Relaxed structures: P-4m2 CdZnTe2(100) [zincblende (110)] on P213 FeSi(100)

2 cells of CdZnTe2(100) on 3 of FeSi(100), with [010] along [010]; the film is strained by +3.4% and −0.7% in the plane and −1.3% along its normal. The learned potential PET-MAD placed the film on the substrate, for up to three pairs of terminations. DFT then relaxed up to 6 Å on each side of the interface, with the rest of the substrate held and the rest of the film rigid, and the same atoms of each slab alone.

The interface (10 Cd, 66 Fe, 66 Si, 20 Te and 10 Zn atoms), relaxed in r2SCAN+rVV10:
172
Lattice="4.3987 0 0 0 13.196 0 0 0 60.48" pbc="T T F"
Si 3.885 1.784 7.934
Si 3.885 6.183 7.934
Si 3.885 10.582 7.934
Fe 1.69 2.608 7.968
Fe 1.69 7.007 7.968
Fe 1.69 11.405 7.968
Si 1.798 0.404 8.6
Si 1.798 4.802 8.6
Si 1.798 9.201 8.6
Fe 3.938 3.939 8.81
Fe 3.938 8.338 8.81
Fe 3.938 12.737 8.81
Fe 0.479 1.694 10.041
Fe 0.479 6.093 10.041
Fe 0.479 10.491 10.041
Si 2.604 2.604 10.078
Si 2.604 7.003 10.078
Si 2.604 11.401 10.078
Si 0.401 3.992 10.904
Si 0.401 8.391 10.904
Si 0.401 12.789 10.904
Fe 2.691 0.493 10.996
Fe 2.691 4.891 10.996
Fe 2.691 9.29 10.996
Fe 1.706 2.692 12.194
Fe 1.706 7.091 12.194
Fe 1.706 11.489 12.194
Si 3.991 1.797 12.292
Si 3.991 6.195 12.292
Si 3.991 10.594 12.292
Si 1.798 0.401 13.087
Si 1.798 4.8 13.087
Si 1.798 9.199 13.087
Fe 3.902 3.902 13.183
Fe 3.902 8.301 13.183
Fe 3.902 12.699 13.183
Fe 0.497 1.703 14.389
Fe 0.497 6.101 14.389
Fe 0.497 10.5 14.389
Si 2.601 2.601 14.484
Si 2.601 6.999 14.484
Si 2.601 11.398 14.484
Si 0.401 3.997 15.287
Si 0.401 8.396 15.287
Si 0.401 12.795 15.287
Fe 2.696 0.497 15.382
Fe 2.696 4.895 15.382
Fe 2.696 9.294 15.382
Fe 1.703 2.696 16.588
Fe 1.703 7.095 16.588
Fe 1.703 11.493 16.588
Si 3.997 1.798 16.683
Si 3.997 6.197 16.683
Si 3.997 10.595 16.683
Si 1.798 0.401 17.486
Si 1.798 4.8 17.486
Si 1.798 9.199 17.486
Fe 3.902 3.902 17.581
Fe 3.902 8.301 17.581
Fe 3.902 12.699 17.581
Fe 0.497 1.703 18.787
Fe 0.497 6.101 18.787
Fe 0.497 10.5 18.787
Si 2.601 2.601 18.883
Si 2.601 6.999 18.883
Si 2.601 11.398 18.883
Si 0.401 3.997 19.685
Si 0.401 8.396 19.685
Si 0.401 12.795 19.685
Fe 2.696 0.497 19.781
Fe 2.696 4.895 19.781
Fe 2.696 9.294 19.781
Fe 1.703 2.696 20.987
Fe 1.703 7.095 20.987
Fe 1.703 11.493 20.987
Si 3.997 1.798 21.082
Si 3.997 6.197 21.082
Si 3.997 10.595 21.082
Si 1.798 0.401 21.885
Si 1.798 4.8 21.885
Si 1.798 9.199 21.885
Fe 3.902 3.902 21.98
Fe 3.902 8.301 21.98
Fe 3.902 12.699 21.98
Fe 0.497 1.703 23.186
Fe 0.497 6.101 23.186
Fe 0.497 10.5 23.186
Si 2.601 2.601 23.281
Si 2.601 6.999 23.281
Si 2.601 11.398 23.281
Si 0.401 3.997 24.084
Si 0.401 8.396 24.084
Si 0.401 12.795 24.084
Fe 2.696 0.497 24.179
Fe 2.696 4.895 24.179
Fe 2.696 9.294 24.179
Fe 1.703 2.696 25.385
Fe 1.703 7.095 25.385
Fe 1.703 11.493 25.385
Si 3.997 1.798 25.481
Si 3.997 6.197 25.481
Si 3.997 10.595 25.481
Si 1.796 0.404 26.286
Si 1.794 4.803 26.292
Si 1.793 9.195 26.286
Fe 3.905 3.91 26.372
Fe 3.904 8.299 26.374
Fe 3.909 12.703 26.366
Fe 0.496 1.711 27.573
Fe 0.498 6.112 27.592
Fe 0.492 10.502 27.569
Si 2.604 2.619 27.675
Si 2.6 7.018 27.694
Si 2.601 11.417 27.666
Fe 2.695 0.513 28.532
Si 0.391 3.994 28.505
Fe 2.696 4.92 28.546
Si 0.394 8.386 28.519
Fe 2.685 9.302 28.519
Si 0.411 12.805 28.493
Fe 1.716 2.648 29.743
Fe 1.711 7.021 29.823
Fe 1.73 11.464 29.764
Si 3.998 10.59 29.891
Si 3.978 1.8 30.009
Si 3.983 6.213 29.974
Si 1.705 0.475 30.6
Si 1.674 4.771 30.609
Si 1.657 9.245 30.569
Fe 3.908 12.752 30.673
Fe 3.861 3.967 30.794
Fe 3.855 8.461 30.784
Cd 2.432 6.902 32.436
Cd 1.853 11.768 32.533
Te 4.048 9.906 32.973
Te 3.978 4.114 33.212
Te 1.818 0.51 34.695
Zn 4.012 2.03 34.827
Te 1.792 7.203 35.128
Zn 3.982 8.666 35.327
Cd 1.868 12.106 37.023
Te 4.079 3.48 37.126
Cd 1.889 5.232 37.178
Te 4.064 10.346 37.289
Te 1.867 0.536 39.327
Zn 4.068 2.042 39.328
Te 1.867 7.134 39.327
Zn 4.068 8.641 39.328
Te 4.066 3.562 41.513
Cd 1.867 5.34 41.512
Te 4.066 10.16 41.513
Cd 1.867 11.938 41.512
Te 1.867 0.536 43.698
Zn 4.068 2.042 43.699
Te 1.867 7.134 43.698
Zn 4.068 8.641 43.699
Te 4.066 3.562 45.884
Cd 1.867 5.34 45.883
Te 4.066 10.16 45.884
Cd 1.867 11.938 45.883
Te 1.867 0.536 48.069
Zn 4.068 2.042 48.07
Te 1.867 7.134 48.069
Zn 4.068 8.641 48.07
Te 4.066 3.627 50.199
Te 4.066 10.225 50.199
Cd 1.869 5.418 50.354
Cd 1.869 12.016 50.354
Zn 4.061 1.621 51.849
Zn 4.061 8.219 51.849
Te 1.863 0.479 52.64
Te 1.863 7.077 52.64

The strained slab of P-4m2 CdZnTe2(100) [zincblende (110)] alone (10 Cd, 20 Te and 10 Zn atoms), relaxed in r2SCAN+rVV10:
40
Lattice="4.3987 0 0 0 13.196 0 0 0 33.6" pbc="T T F"
Te 4.149 3.484 6.811
Te 4.153 10.084 6.814
Cd 1.949 4.963 7.547
Cd 1.954 11.562 7.55
Te 1.949 0.636 9.128
Zn 4.149 2.152 9.06
Te 1.954 7.232 9.127
Zn 4.154 8.748 9.059
Te 4.155 3.657 11.283
Cd 1.958 5.437 11.332
Te 4.154 10.256 11.283
Cd 1.956 12.035 11.33
Te 1.953 0.652 13.477
Zn 4.154 2.158 13.478
Te 1.953 7.25 13.477
Zn 4.154 8.756 13.478
Te 4.152 3.678 15.663
Cd 1.953 5.456 15.662
Te 4.152 10.276 15.663
Cd 1.953 12.054 15.662
Te 1.953 0.652 17.848
Zn 4.154 2.158 17.849
Te 1.953 7.25 17.848
Zn 4.154 8.756 17.849
Te 4.152 3.678 20.034
Cd 1.953 5.456 20.033
Te 4.152 10.276 20.034
Cd 1.953 12.054 20.033
Te 1.953 0.652 22.219
Zn 4.154 2.158 22.22
Te 1.953 7.25 22.219
Zn 4.154 8.756 22.22
Te 4.152 3.743 24.349
Te 4.152 10.341 24.349
Cd 1.955 5.534 24.504
Cd 1.955 12.132 24.504
Zn 4.147 1.737 25.999
Zn 4.147 8.335 25.999
Te 1.949 0.595 26.79
Te 1.949 7.193 26.79

The interface (10 Cd, 66 Fe, 66 Si, 20 Te and 10 Zn atoms), relaxed in r2SCAN+rVV10:
172
Lattice="4.3987 0 0 0 13.196 0 0 0 57.6" pbc="T T F"
Si 3.885 1.784 6.623
Si 3.885 6.183 6.623
Si 3.885 10.582 6.623
Fe 1.69 2.608 6.657
Fe 1.69 7.007 6.657
Fe 1.69 11.405 6.657
Si 1.798 0.404 7.29
Si 1.798 4.802 7.29
Si 1.798 9.201 7.29
Fe 3.938 3.939 7.5
Fe 3.938 8.338 7.5
Fe 3.938 12.737 7.5
Fe 0.479 1.694 8.731
Fe 0.479 6.093 8.731
Fe 0.479 10.491 8.731
Si 2.604 2.604 8.768
Si 2.604 7.003 8.768
Si 2.604 11.401 8.768
Si 0.401 3.992 9.594
Si 0.401 8.391 9.594
Si 0.401 12.789 9.594
Fe 2.691 0.493 9.686
Fe 2.691 4.891 9.686
Fe 2.691 9.29 9.686
Fe 1.706 2.692 10.884
Fe 1.706 7.091 10.884
Fe 1.706 11.489 10.884
Si 3.991 1.797 10.981
Si 3.991 6.195 10.981
Si 3.991 10.594 10.981
Si 1.798 0.401 11.777
Si 1.798 4.8 11.777
Si 1.798 9.199 11.777
Fe 3.902 3.902 11.872
Fe 3.902 8.301 11.872
Fe 3.902 12.699 11.872
Fe 0.497 1.703 13.078
Fe 0.497 6.101 13.078
Fe 0.497 10.5 13.078
Si 2.601 2.601 13.174
Si 2.601 6.999 13.174
Si 2.601 11.398 13.174
Si 0.401 3.997 13.976
Si 0.401 8.396 13.976
Si 0.401 12.795 13.976
Fe 2.696 0.497 14.072
Fe 2.696 4.895 14.072
Fe 2.696 9.294 14.072
Fe 1.703 2.696 15.278
Fe 1.703 7.095 15.278
Fe 1.703 11.493 15.278
Si 3.997 1.798 15.373
Si 3.997 6.197 15.373
Si 3.997 10.595 15.373
Si 1.798 0.401 16.176
Si 1.798 4.8 16.176
Si 1.798 9.199 16.176
Fe 3.902 3.902 16.271
Fe 3.902 8.301 16.271
Fe 3.902 12.699 16.271
Fe 0.497 1.703 17.477
Fe 0.497 6.101 17.477
Fe 0.497 10.5 17.477
Si 2.601 2.601 17.572
Si 2.601 6.999 17.572
Si 2.601 11.398 17.572
Si 0.401 3.997 18.375
Si 0.401 8.396 18.375
Si 0.401 12.795 18.375
Fe 2.696 0.497 18.47
Fe 2.696 4.895 18.47
Fe 2.696 9.294 18.47
Fe 1.703 2.696 19.676
Fe 1.703 7.095 19.676
Fe 1.703 11.493 19.676
Si 3.997 1.798 19.772
Si 3.997 6.197 19.772
Si 3.997 10.595 19.772
Si 1.798 0.401 20.574
Si 1.798 4.8 20.574
Si 1.798 9.199 20.574
Fe 3.902 3.902 20.669
Fe 3.902 8.301 20.669
Fe 3.902 12.699 20.669
Fe 0.497 1.703 21.876
Fe 0.497 6.101 21.876
Fe 0.497 10.5 21.876
Si 2.601 2.601 21.971
Si 2.601 6.999 21.971
Si 2.601 11.398 21.971
Si 0.401 3.997 22.774
Si 0.401 8.396 22.774
Si 0.401 12.795 22.774
Fe 2.696 0.497 22.869
Fe 2.696 4.895 22.869
Fe 2.696 9.294 22.869
Fe 1.703 2.696 24.075
Fe 1.703 7.095 24.075
Fe 1.703 11.493 24.075
Si 3.997 1.798 24.17
Si 3.997 6.197 24.17
Si 3.997 10.595 24.17
Si 1.786 0.403 24.979
Si 1.798 4.79 24.97
Si 1.797 9.201 24.979
Fe 3.905 3.893 25.062
Fe 3.91 8.304 25.06
Fe 3.897 12.704 25.067
Fe 0.493 6.091 26.243
Fe 0.496 1.715 26.283
Si 2.598 7.006 26.34
Fe 0.494 10.501 26.274
Si 2.601 2.611 26.385
Si 2.605 11.406 26.382
Fe 2.675 0.512 27.244
Si 0.404 3.983 27.198
Fe 2.69 4.882 27.214
Si 0.406 8.392 27.19
Fe 2.696 9.295 27.242
Si 0.396 12.793 27.189
Fe 1.74 7.054 28.42
Fe 1.712 2.631 28.53
Si 4.03 6.177 28.499
Fe 1.708 11.437 28.46
Si 3.986 1.822 28.629
Si 3.967 10.518 28.73
Si 1.673 4.845 29.277
Si 1.7 9.263 29.294
Fe 3.788 12.73 29.342
Si 1.603 0.382 29.363
Fe 3.881 8.224 29.449
Fe 3.88 4.085 29.503
Zn 2.448 2.488 30.931
Zn 1.656 7.637 31.067
Te 3.814 6.065 31.336
Te 4.347 0.386 31.619
Te 1.855 9.425 33.184
Cd 4.056 11.211 33.156
Te 1.988 3.027 33.529
Cd 4.197 4.665 33.856
Zn 1.904 8.171 35.509
Te 4.106 13.016 35.49
Zn 1.914 1.326 35.605
Te 4.109 6.693 35.687
Te 1.91 2.974 37.753
Cd 4.11 4.752 37.751
Te 1.91 9.572 37.753
Cd 4.11 11.35 37.751
Zn 1.912 1.455 39.938
Te 4.11 6.546 39.938
Zn 1.912 8.053 39.938
Te 4.11 13.144 39.938
Te 1.91 2.974 42.124
Cd 4.11 4.752 42.122
Te 1.91 9.572 42.124
Cd 4.11 11.35 42.122
Zn 1.912 1.455 44.309
Te 4.11 6.546 44.309
Zn 1.912 8.053 44.309
Te 4.11 13.144 44.309
Te 1.91 2.974 46.495
Cd 4.11 4.752 46.494
Te 1.91 9.572 46.495
Cd 4.11 11.35 46.494
Zn 1.907 1.485 48.728
Te 4.104 6.561 48.676
Zn 1.907 8.083 48.728
Te 4.104 13.159 48.676
Cd 4.101 4.29 50.251
Cd 4.101 10.889 50.251
Te 1.903 2.814 50.981
Te 1.903 9.412 50.981

The strained slab of P-4m2 CdZnTe2(100) [zincblende (110)] alone (10 Cd, 20 Te and 10 Zn atoms), relaxed in r2SCAN+rVV10:
40
Lattice="4.3987 0 0 0 13.196 0 0 0 33.6" pbc="T T F"
Te 4.125 6.417 6.807
Te 4.127 13.017 6.807
Zn 1.926 0.963 7.61
Zn 1.924 7.559 7.609
Cd 4.13 4.741 9.073
Cd 4.128 11.338 9.071
Te 1.928 2.962 9.272
Te 1.927 9.559 9.271
Te 4.128 13.078 11.35
Zn 1.929 1.391 11.425
Te 4.127 6.481 11.351
Zn 1.929 7.99 11.425
Te 1.93 2.943 13.564
Cd 4.13 4.721 13.563
Te 1.93 9.541 13.564
Cd 4.13 11.319 13.563
Zn 1.932 1.423 15.75
Te 4.13 6.515 15.749
Zn 1.932 8.021 15.75
Te 4.13 13.113 15.749
Te 1.93 2.943 17.935
Cd 4.13 4.721 17.934
Te 1.93 9.541 17.935
Cd 4.13 11.319 17.934
Zn 1.932 1.423 20.121
Te 4.13 6.515 20.12
Zn 1.932 8.021 20.121
Te 4.13 13.113 20.12
Te 1.93 2.943 22.306
Cd 4.13 4.721 22.305
Te 1.93 9.541 22.306
Cd 4.13 11.319 22.305
Zn 1.927 1.454 24.539
Te 4.124 6.529 24.488
Zn 1.927 8.052 24.539
Te 4.124 13.127 24.488
Cd 4.121 4.259 26.063
Cd 4.121 10.857 26.063
Te 1.923 2.783 26.793
Te 1.923 9.381 26.793
